Relaxed structures from a DFT study of Nb on Si's site in SiC (F-43m)

They can include metastable forms and reference structures, such as a clean host or a free molecule. Learned potentials proposed many of the starting structures, and made any amorphous part.

A periodic cell (C128NbSi127, charge +1), relaxed in HSE06:
256
Lattice="-8.6976 8.6976 8.6976 8.6976 -8.6976 8.6976 8.6976 8.6976 -8.6976" pbc="T T T"
C 7.61 7.61 -7.61
Si 8.698 6.521 -6.523
Si 6.52 8.689 -6.52
C 7.611 5.436 -5.436
C 5.434 7.608 -5.434
C 9.784 7.609 -5.434
C 7.607 9.769 -5.42
C 5.42 11.956 -5.42
Si 8.697 4.349 -4.349
Si 6.525 6.522 -4.349
Si 10.871 6.521 -4.349
Si 4.349 8.698 -4.349
Si 8.699 8.687 -4.338
Si 6.52 10.869 -4.34
Si 4.338 13.049 -4.338
C 7.61 3.262 -3.261
C 11.957 3.262 -3.263
C 5.438 5.436 -3.263
C 9.784 5.435 -3.261
C 3.262 7.611 -3.262
C 7.61 7.606 -3.257
C 5.434 9.783 -3.259
C 3.257 11.959 -3.257
Si 8.697 2.177 -2.171
Si 6.525 4.349 -2.174
Si 10.87 4.348 -2.174
Si 2.21 4.359 -2.21
Si 4.357 6.529 -2.18
Si 8.698 6.521 -2.171
Si 2.18 8.707 -2.18
Si 6.525 8.698 -2.173
Si 4.349 10.874 -2.173
Si 2.171 13.047 -2.171
C 1.161 3.187 -1.162
C 7.61 1.088 -1.086
C 11.957 1.086 -1.087
C 5.436 3.261 -1.087
C 9.785 3.263 -1.086
C 14.129 3.26 -1.089
C 3.265 5.438 -1.089
C 7.61 5.435 -1.086
C 1.089 7.615 -1.089
C 5.438 7.612 -1.087
C 3.263 9.787 -1.087
C 1.086 11.959 -1.086
Si 8.697 0 0
Si 2.21 2.139 0.011
Si 15.184 2.138 -0.01
Si 6.525 2.174 0.001
Si 10.87 2.174 0
Nb 0 4.349 0
Si 4.356 4.349 0
Si 8.697 4.349 0
Si 13.038 4.349 0
Si 6.525 6.524 0
Si 10.87 6.524 0.001
Si 2.21 6.559 -0.01
Si 0 8.705 0
Si 4.359 8.709 -0.002
Si 2.174 10.874 0
Si 0 13.047 0
Si 2.174 15.219 0.001
Si 0 17.388 0
C 7.611 -1.088 1.087
C 1.089 1.083 1.089
C 5.438 1.086 1.087
C 9.784 1.088 1.087
C 14.118 1.072 1.091
C 3.265 3.26 1.089
C 7.61 3.263 1.086
C 11.959 3.261 1.088
C 5.436 5.437 1.088
C 9.785 5.435 1.086
C -1.09 7.615 1.089
C 3.277 7.626 1.091
C 7.61 7.61 1.087
C 1.087 9.785 1.088
C 5.44 9.79 1.088
C -1.086 11.959 1.086
C 3.261 11.959 1.087
C 1.086 14.134 1.086
C -1.162 3.187 1.162
C 1.161 5.511 1.162
Si 8.698 -2.174 2.172
Si 2.18 -0.009 2.18
Si 6.525 0 2.173
Si 10.871 0 2.172
Si 0.01 2.139 2.211
Si 4.357 2.169 2.18
Si 8.698 2.177 2.172
Si 13.038 2.172 2.178
Si 2.21 4.338 2.211
Si 6.525 4.349 2.175
Si 10.87 4.349 2.175
Si -2.211 4.359 2.211
Si 4.357 6.526 2.178
Si 8.697 6.521 2.172
Si -0.011 6.559 2.211
Si -2.18 8.707 2.18
Si 2.177 8.706 2.178
Si 6.524 8.698 2.172
Si -0.001 10.874 2.175
Si 4.348 10.873 2.172
Si -2.172 13.047 2.172
Si 2.171 13.046 2.172
C 7.61 -3.261 3.262
C 5.434 -1.086 3.259
C 9.784 -1.086 3.26
C 3.262 1.087 3.263
C 7.61 1.092 3.257
C 11.956 1.086 3.263
C 1.089 3.26 3.266
C 5.438 3.262 3.263
C 9.784 3.262 3.261
C -1.09 5.438 3.266
C 3.277 5.44 3.277
C 7.61 5.435 3.261
C 11.957 5.436 3.263
C -3.263 7.611 3.263
C 1.09 7.626 3.277
C 5.438 7.612 3.263
C 9.785 7.606 3.257
C -1.087 9.787 3.263
C 3.263 9.788 3.263
C -3.257 11.959 3.257
C 1.086 11.959 3.261
C 3.257 14.134 3.257
Si 6.52 -2.171 4.341
Si 10.877 -2.169 4.34
Si 4.349 -0.001 4.35
Si 8.699 0.011 4.338
Si 6.525 2.176 4.349
Si 10.871 2.177 4.349
Si 8.697 4.349 4.349
Si 6.524 6.521 4.349
Si 10.869 6.522 4.349
Si -4.35 8.698 4.35
Si 4.348 8.697 4.348
Si 8.695 8.687 4.338
Si -2.174 10.874 4.349
Si 2.172 10.873 4.349
Si 6.517 10.867 4.34
Si -4.338 13.049 4.338
Si 4.338 13.045 4.338
Si 2.18 2.169 4.358
Si 0 4.349 4.357
Si 4.359 4.347 4.36
Si -2.18 6.529 4.358
Si 2.177 6.526 4.358
Si -0.002 8.709 4.36
C 5.42 -3.258 5.421
C 9.786 -3.26 5.432
C 3.259 -1.086 5.435
C 7.606 -1.072 5.421
C 1.086 1.086 5.438
C 5.434 1.09 5.435
C 9.784 1.089 5.435
C -1.088 3.261 5.436
C 3.263 3.262 5.438
C 7.611 3.262 5.437
C -3.263 5.436 5.438
C 1.087 5.437 5.436
C 5.44 5.436 5.441
C 9.784 5.436 5.437
C -5.435 7.608 5.435
C -1.087 7.612 5.438
C 3.263 7.612 5.439
C 7.61 7.609 5.435
C -3.259 9.783 5.435
C 1.087 9.79 5.441
C 5.435 9.784 5.436
C -5.421 11.956 5.421
Si 6.487 -4.359 6.487
Si 4.34 -2.171 6.521
Si 8.708 -2.138 6.487
Si 2.173 0 6.526
Si 6.52 0.009 6.521
Si 0 2.174 6.526
Si 4.349 2.176 6.526
Si 8.698 2.177 6.523
Si -2.175 4.349 6.526
Si 2.174 4.348 6.526
Si 6.526 4.348 6.526
Si -4.349 6.522 6.526
Si -0.001 6.524 6.526
Si 4.348 6.521 6.525
Si 8.697 6.521 6.523
Si -6.521 8.689 6.521
Si -2.174 8.698 6.526
Si 2.172 8.698 6.525
Si 6.517 8.689 6.518
Si -4.341 10.869 6.521
Si 4.339 10.867 6.518
C 7.536 -3.187 7.536
C 3.261 -3.261 7.61
C 1.087 -1.088 7.611
C 5.42 -1.071 7.607
C -1.087 1.088 7.611
C 3.257 1.092 7.611
C 7.61 1.087 7.61
C -3.261 3.262 7.611
C 1.086 3.263 7.61
C 5.436 3.262 7.611
C -5.437 5.436 7.611
C -1.086 5.435 7.61
C 3.261 5.435 7.611
C 7.611 5.436 7.612
C -7.61 7.61 7.61
C -3.257 7.606 7.611
C 1.086 7.61 7.611
C 5.434 7.609 7.611
C -5.421 9.769 7.607
C 7.608 9.781 7.609
Si 6.487 -2.138 8.708
Si 0 0 8.698
Si 4.338 0.011 8.7
Si -2.172 2.177 8.697
Si 2.171 2.177 8.698
Si 6.523 2.177 8.698
Si -4.349 4.349 8.698
Si 0 4.349 8.698
Si 4.348 4.349 8.698
Si -2.172 6.521 8.698
Si 2.171 6.521 8.697
Si 6.523 6.521 8.697
Si -4.338 8.687 8.7
Si 4.338 8.687 8.696
C 5.431 -3.26 9.787
C 3.259 -1.086 9.785
C 1.086 1.088 9.785
C 5.434 1.089 9.785
C -1.086 3.263 9.785
C 3.261 3.262 9.785
C -3.261 5.435 9.785
C 1.086 5.435 9.785
C 5.436 5.436 9.784
C -5.435 7.609 9.785
C 3.257 7.606 9.785
Si 4.339 -2.169 10.878
Si 2.172 0 10.871
Si -0.001 2.174 10.87
Si 4.348 2.177 10.871
Si -2.175 4.349 10.87
Si 2.174 4.349 10.87
Si -4.349 6.521 10.871
Si 4.349 6.522 10.87
C -1.087 1.086 11.958
C 3.263 1.086 11.957
C -3.263 3.262 11.958
C 1.087 3.261 11.959
C 3.263 5.436 11.958
Si 2.177 2.172 13.038
Si 0 4.349 13.039
C 1.09 1.072 14.118
C -1.09 3.26 14.13
Si -0.011 2.139 15.185

A periodic cell (C128NbSi127, charge +1), relaxed in DD-r2SCAN (15.3% exact exchange):
256
Lattice="-8.6887 8.6887 8.6887 8.6887 -8.6887 8.6887 8.6887 8.6887 -8.6887" pbc="T T T"
C 7.601 7.602 -7.602
Si 8.688 6.514 -6.516
Si 6.512 8.68 -6.513
C 7.602 5.43 -5.43
C 5.428 7.6 -5.428
C 9.773 7.601 -5.429
C 7.598 9.759 -5.414
C 5.413 11.943 -5.414
Si 8.687 4.344 -4.344
Si 6.518 6.515 -4.344
Si 10.859 6.514 -4.344
Si 4.344 8.69 -4.345
Si 8.69 8.678 -4.333
Si 6.512 10.858 -4.335
Si 4.332 13.035 -4.333
C 7.601 3.259 -3.257
C 11.944 3.259 -3.259
C 5.431 5.43 -3.259
C 9.774 5.43 -3.257
C 3.258 7.603 -3.259
C 7.601 7.598 -3.253
C 5.428 9.773 -3.255
C 3.252 11.947 -3.253
Si 8.687 2.175 -2.169
Si 6.517 4.345 -2.172
Si 10.858 4.344 -2.172
Si 2.207 4.354 -2.208
Si 4.352 6.522 -2.177
Si 8.688 6.514 -2.169
Si 2.177 8.698 -2.177
Si 6.518 8.689 -2.171
Si 4.343 10.863 -2.171
Si 2.168 13.033 -2.169
C 1.161 3.182 -1.162
C 7.601 1.087 -1.085
C 11.944 1.085 -1.085
C 5.429 3.258 -1.086
C 9.774 3.259 -1.084
C 14.114 3.256 -1.087
C 3.261 5.432 -1.087
C 7.601 5.429 -1.084
C 1.087 7.607 -1.087
C 5.431 7.604 -1.085
C 3.258 9.777 -1.085
C 1.084 11.947 -1.084
Si 8.687 0 0
Si 2.207 2.136 0.01
Si 15.168 2.136 -0.009
Si 6.517 2.172 0.001
Si 10.858 2.172 0
Nb -0.001 4.344 0
Si 4.351 4.344 0
Si 8.687 4.344 0.001
Si 13.024 4.344 0
Si 6.517 6.517 0
Si 10.858 6.517 0.001
Si 2.207 6.553 -0.009
Si -0.001 8.697 0
Si 4.354 8.7 -0.001
Si 2.171 10.863 0
Si -0.001 13.033 0
Si 2.171 15.203 0.001
Si -0.001 17.37 0.001
C 3.258 -1.088 1.086
C 7.602 -1.087 1.086
C 1.087 1.082 1.088
C 5.431 1.085 1.086
C 9.773 1.087 1.086
C 14.102 1.07 1.09
C 3.261 3.256 1.088
C 7.601 3.259 1.085
C 11.946 3.258 1.087
C 5.429 5.431 1.087
C 9.774 5.429 1.085
C -1.089 7.607 1.088
C 3.273 7.618 1.09
C 7.601 7.602 1.086
C 1.085 9.775 1.087
C 5.434 9.78 1.087
C -1.086 11.947 1.085
C 3.257 11.947 1.086
C 1.084 14.119 1.085
C -1.164 3.182 1.163
C 1.161 5.507 1.163
Si 8.688 -2.172 2.17
Si 2.177 -0.009 2.178
Si 6.518 0 2.172
Si 10.859 0 2.17
Si 0.009 2.136 2.209
Si 4.352 2.167 2.178
Si 8.688 2.175 2.17
Si 13.023 2.169 2.176
Si 2.207 4.335 2.209
Si 6.517 4.344 2.173
Si 10.858 4.345 2.173
Si -2.21 4.354 2.209
Si 4.352 6.52 2.176
Si 8.687 6.514 2.17
Si -0.011 6.553 2.209
Si -2.179 8.698 2.178
Si 2.174 8.697 2.176
Si 6.516 8.689 2.17
Si -0.002 10.863 2.173
Si 4.343 10.862 2.17
Si -2.171 13.034 2.17
Si 2.168 13.033 2.17
C 7.601 -3.258 3.259
C 11.947 -3.259 3.257
C 5.428 -1.084 3.256
C 9.773 -1.085 3.257
C 3.258 1.085 3.26
C 7.601 1.091 3.254
C 11.943 1.085 3.26
C 1.087 3.256 3.263
C 5.431 3.259 3.26
C 9.773 3.259 3.258
C -1.089 5.432 3.263
C 3.273 5.434 3.275
C 7.601 5.43 3.258
C 11.944 5.43 3.26
C -3.26 7.603 3.259
C 1.088 7.618 3.274
C 5.432 7.604 3.26
C 9.774 7.598 3.254
C -1.087 9.777 3.26
C 3.259 9.777 3.26
C 7.602 9.773 3.257
C -3.255 11.947 3.254
C 1.084 11.947 3.258
C 5.428 11.947 3.257
C 3.252 14.119 3.254
Si 6.512 -2.169 4.336
Si 10.865 -2.167 4.336
Si 4.344 -0.001 4.346
Si 8.689 0.011 4.334
Si 6.518 2.173 4.345
Si 10.859 2.175 4.345
Si 8.687 4.344 4.345
Si 6.516 6.514 4.345
Si 10.857 6.515 4.345
Si -4.346 8.689 4.346
Si 4.342 8.688 4.344
Si 8.685 8.678 4.334
Si -2.172 10.863 4.345
Si 2.169 10.862 4.345
Si 6.51 10.855 4.336
Si -4.335 13.035 4.334
Si 4.332 13.031 4.334
Si 2.177 2.167 4.354
Si -0.001 4.344 4.353
Si 4.354 4.342 4.356
Si -2.179 6.522 4.354
Si 2.174 6.52 4.354
Si -0.003 8.7 4.356
C 5.413 -3.255 5.415
C 9.775 -3.256 5.427
C 3.255 -1.084 5.429
C 7.598 -1.07 5.415
C 1.085 1.085 5.433
C 5.428 1.089 5.429
C 9.773 1.088 5.43
C -1.088 3.258 5.431
C 3.258 3.259 5.433
C 7.602 3.258 5.431
C -3.261 5.43 5.433
C 1.085 5.431 5.431
C 5.434 5.431 5.436
C 9.773 5.43 5.431
C -5.43 7.6 5.429
C -1.087 7.604 5.433
C 3.259 7.604 5.433
C 7.602 7.601 5.43
C -3.257 9.773 5.429
C 1.085 9.779 5.436
C 5.428 9.774 5.43
C -5.416 11.943 5.415
Si 6.479 -4.354 6.481
Si 4.334 -2.169 6.514
Si 8.697 -2.136 6.481
Si 2.17 0 6.519
Si 6.512 0.009 6.514
Si -0.001 2.172 6.519
Si 4.343 2.173 6.519
Si 8.688 2.174 6.517
Si -2.174 4.345 6.519
Si 2.171 4.344 6.519
Si 6.518 4.344 6.52
Si -4.346 6.515 6.519
Si -0.002 6.517 6.519
Si 4.343 6.514 6.518
Si 8.687 6.514 6.517
Si -6.515 8.68 6.514
Si -2.172 8.689 6.519
Si 2.169 8.689 6.518
Si 6.51 8.68 6.511
Si -4.337 10.858 6.514
Si 4.334 10.855 6.511
C 7.525 -3.182 7.527
C 3.257 -3.258 7.603
C 1.085 -1.087 7.604
C 5.413 -1.07 7.6
C -1.087 1.087 7.603
C 3.252 1.091 7.603
C 7.601 1.086 7.603
C -3.259 3.259 7.603
C 1.084 3.259 7.603
C 5.43 3.258 7.604
C -5.432 5.43 7.604
C -1.086 5.429 7.603
C 3.257 5.43 7.603
C 7.602 5.431 7.604
C -7.603 7.602 7.603
C -3.255 7.598 7.603
C 1.084 7.602 7.603
C 5.428 7.601 7.603
C -5.416 9.759 7.6
C 7.6 9.771 7.601
Si 6.479 -2.136 8.699
Si -0.001 0 8.689
Si 4.332 0.011 8.691
Si -2.171 2.175 8.689
Si 2.168 2.175 8.69
Si 6.515 2.174 8.69
Si -4.346 4.344 8.689
Si -0.001 4.344 8.689
Si 4.343 4.344 8.689
Si -2.171 6.514 8.69
Si 2.168 6.514 8.689
Si 6.515 6.514 8.689
Si -4.335 8.678 8.691
Si 4.332 8.678 8.687
C 5.425 -3.256 9.777
C 3.255 -1.085 9.775
C 1.084 1.087 9.775
C 5.428 1.088 9.775
C -1.086 3.259 9.775
C 3.257 3.259 9.775
C -3.259 5.43 9.775
C 1.084 5.429 9.775
C 5.43 5.43 9.775
C 3.252 7.598 9.775
Si 4.334 -2.167 10.867
Si 2.169 0 10.86
Si -0.002 2.172 10.859
Si 4.343 2.175 10.86
Si -2.174 4.344 10.859
Si 2.171 4.345 10.859
Si -4.345 6.514 10.86
Si 4.343 6.515 10.859
C 3.259 1.085 11.945
C 1.085 3.258 11.947
Si 2.174 2.169 13.025
Si -0.001 4.344 13.026
C 1.088 1.07 14.104
C -1.089 3.256 14.116
Si -0.011 2.136 15.169

A periodic cell (C128NbSi127, charge +1), relaxed in r2SCAN:
256
Lattice="-8.7134 8.7134 8.7134 8.7134 -8.7134 8.7134 8.7134 8.7134 -8.7134" pbc="T T T"
C 7.623 7.624 -7.623
Si 8.713 6.533 -6.534
Si 6.531 8.705 -6.532
C 7.624 5.446 -5.446
C 5.443 7.622 -5.444
C 9.801 7.622 -5.444
C 7.62 9.787 -5.429
C 5.429 11.978 -5.43
Si 8.712 4.357 -4.356
Si 6.536 6.534 -4.356
Si 10.89 6.533 -4.356
Si 4.356 8.714 -4.357
Si 8.715 8.703 -4.345
Si 6.531 10.889 -4.348
Si 4.345 13.072 -4.345
C 7.623 3.268 -3.267
C 11.978 3.268 -3.268
C 5.447 5.446 -3.268
C 9.801 5.445 -3.266
C 3.267 7.625 -3.268
C 7.623 7.62 -3.262
C 5.443 9.801 -3.265
C 3.262 11.981 -3.262
Si 8.712 2.181 -2.175
Si 2.213 4.367 -2.214
Si 6.536 4.357 -2.178
Si 10.888 4.356 -2.178
Si 4.364 6.541 -2.184
Si 8.713 6.532 -2.175
Si 2.183 8.722 -2.184
Si 6.536 8.714 -2.177
Si 4.356 10.894 -2.177
Si 2.174 13.071 -2.175
C 1.166 3.189 -1.167
C 7.623 1.09 -1.088
C 11.978 1.088 -1.088
C 5.445 3.267 -1.089
C 9.802 3.269 -1.088
C 14.154 3.266 -1.091
C 3.27 5.448 -1.091
C 7.623 5.445 -1.088
C 1.09 7.628 -1.091
C 5.447 7.626 -1.088
C 3.268 9.805 -1.089
C 1.087 11.981 -1.088
Si 8.712 0 0
Si 2.213 2.143 0.01
Si 15.211 2.143 -0.009
Si 6.536 2.178 0.001
Si 10.888 2.178 0
Nb -0.001 4.357 0
Si 4.363 4.357 0
Si 8.712 4.357 0.001
Si 13.061 4.357 0
Si 6.536 6.535 0
Si 10.888 6.535 0.001
Si 2.213 6.571 -0.009
Si -0.001 8.721 0
Si 4.366 8.724 -0.002
Si 2.177 10.894 0
Si -0.001 13.07 0
Si 2.177 15.246 0.001
Si -0.001 17.419 0
C 3.268 -1.091 1.089
C 7.624 -1.09 1.09
C 1.09 1.085 1.092
C 5.447 1.088 1.089
C 9.801 1.09 1.089
C 14.142 1.073 1.093
C 3.27 3.266 1.092
C 7.623 3.269 1.089
C 11.98 3.267 1.09
C 5.445 5.446 1.09
C 9.802 5.445 1.089
C -1.092 7.628 1.091
C 3.282 7.64 1.093
C 7.623 7.624 1.089
C 1.088 9.803 1.09
C 5.449 9.807 1.09
C -1.089 11.981 1.089
C 3.266 11.981 1.089
C 1.087 14.16 1.089
C -1.169 3.189 1.168
C 1.166 5.524 1.168
Si 8.713 -2.178 2.177
Si 2.183 -0.009 2.184
Si 6.536 0 2.178
Si 10.89 0 2.176
Si 0.009 2.143 2.215
Si 4.364 2.173 2.184
Si 8.713 2.181 2.176
Si 13.06 2.175 2.182
Si 2.213 4.347 2.215
Si -2.215 4.367 2.215
Si 6.536 4.356 2.179
Si 10.888 4.357 2.179
Si 4.364 6.538 2.182
Si 8.712 6.532 2.176
Si -0.011 6.571 2.215
Si -2.185 8.722 2.184
Si 2.18 8.722 2.182
Si 6.535 8.713 2.176
Si -0.002 10.894 2.179
Si 4.355 10.893 2.176
Si -2.177 13.071 2.176
Si 2.174 13.07 2.176
C 7.623 -3.267 3.268
C 11.981 -3.268 3.266
C 5.443 -1.088 3.266
C 9.801 -1.088 3.266
C 3.267 1.088 3.269
C 7.623 1.094 3.263
C 11.977 1.088 3.269
C 1.09 3.266 3.272
C 5.447 3.268 3.269
C 9.801 3.268 3.267
C -1.092 5.448 3.272
C 3.282 5.449 3.284
C 7.623 5.445 3.267
C 11.978 5.446 3.269
C -3.27 7.625 3.269
C 1.091 7.64 3.284
C 5.447 7.626 3.269
C 9.801 7.62 3.263
C -1.09 9.805 3.269
C 3.268 9.805 3.269
C 7.623 9.801 3.266
C -3.264 11.981 3.263
C 1.087 11.981 3.267
C 5.443 11.981 3.266
C 3.262 14.159 3.263
Si 6.531 -2.175 4.349
Si 10.896 -2.173 4.348
Si 8.715 0.011 4.346
Si 8.71 8.703 4.346
Si 6.528 10.886 4.348
Si -4.347 13.072 4.346
Si 4.345 13.068 4.346
Si 4.356 -0.001 4.358
Si 2.183 2.173 4.366
Si 6.536 2.179 4.357
Si 10.89 2.181 4.357
Si -0.001 4.357 4.365
Si 4.366 4.354 4.368
Si 8.712 4.357 4.357
Si -2.185 6.541 4.366
Si 2.18 6.538 4.366
Si 6.535 6.533 4.357
Si 10.888 6.534 4.357
Si -4.359 8.714 4.358
Si -0.003 8.724 4.368
Si 4.355 8.713 4.356
Si -2.178 10.894 4.357
Si 2.175 10.893 4.357
C 5.429 -3.264 5.43
C 9.803 -3.266 5.442
C 3.264 -1.088 5.445
C 7.62 -1.073 5.43
C 1.088 1.088 5.448
C 5.443 1.092 5.445
C 9.801 1.091 5.445
C -1.091 3.267 5.447
C 3.268 3.268 5.448
C 7.624 3.268 5.447
C -3.27 5.446 5.448
C 1.088 5.446 5.447
C 9.801 5.446 5.447
C -5.446 7.622 5.445
C -1.09 7.626 5.448
C 3.268 7.626 5.449
C 7.623 7.622 5.445
C -3.266 9.801 5.445
C 5.444 9.802 5.445
C -5.431 11.978 5.43
C 5.449 5.446 5.451
C 1.088 9.807 5.451
Si 6.498 -4.367 6.5
Si 4.347 -2.175 6.533
Si 8.722 -2.143 6.5
Si 2.176 0 6.538
Si 6.531 0.009 6.533
Si -0.001 2.178 6.538
Si 4.356 2.179 6.538
Si 8.713 2.181 6.535
Si -2.18 4.357 6.538
Si 2.177 4.356 6.538
Si 6.537 4.356 6.538
Si -4.358 6.534 6.538
Si -0.002 6.535 6.538
Si 4.355 6.533 6.537
Si 8.712 6.533 6.535
Si -6.533 8.705 6.533
Si -2.179 8.714 6.538
Si 2.175 8.713 6.537
Si 6.528 8.705 6.53
Si -4.349 10.889 6.533
Si 4.347 10.886 6.53
C 7.545 -3.189 7.546
C 3.266 -3.267 7.624
C 1.088 -1.09 7.625
C 5.429 -1.073 7.621
C -1.09 1.09 7.625
C 3.262 1.094 7.625
C 7.623 1.089 7.624
C -3.268 3.268 7.625
C 1.087 3.269 7.625
C 5.445 3.268 7.625
C -5.448 5.446 7.625
C -1.089 5.445 7.625
C 3.266 5.445 7.625
C 7.624 5.446 7.626
C -7.625 7.624 7.624
C -3.264 7.62 7.625
C 1.087 7.624 7.625
C 5.443 7.622 7.625
C -5.431 9.787 7.621
C 7.621 9.799 7.623
Si 6.498 -2.143 8.724
Si -0.001 0 8.714
Si 4.345 0.011 8.716
Si -2.177 2.181 8.713
Si 2.174 2.181 8.714
Si 6.534 2.181 8.714
Si -4.358 4.357 8.714
Si -0.001 4.357 8.714
Si 4.355 4.357 8.714
Si -2.177 6.532 8.714
Si 2.174 6.532 8.713
Si 6.534 6.533 8.713
Si -4.347 8.703 8.716
Si 4.345 8.703 8.712
C 5.441 -3.266 9.805
C 3.264 -1.088 9.803
C 1.087 1.09 9.803
C 5.443 1.091 9.803
C -1.089 3.269 9.803
C 3.266 3.268 9.803
C -3.268 5.445 9.803
C 1.087 5.445 9.803
C 5.445 5.446 9.802
C 3.262 7.62 9.803
Si 4.347 -2.173 10.898
Si 2.175 0 10.891
Si -0.002 2.178 10.89
Si 4.355 2.181 10.891
Si -2.18 4.356 10.89
Si 2.177 4.357 10.89
Si -4.358 6.533 10.891
Si 4.356 6.534 10.89
C 3.268 1.088 11.979
C 1.088 3.267 11.981
Si 2.18 2.175 13.062
Si -0.001 4.357 13.063
C 1.091 1.073 14.144
C -1.092 3.266 14.156
Si -0.011 2.143 15.213
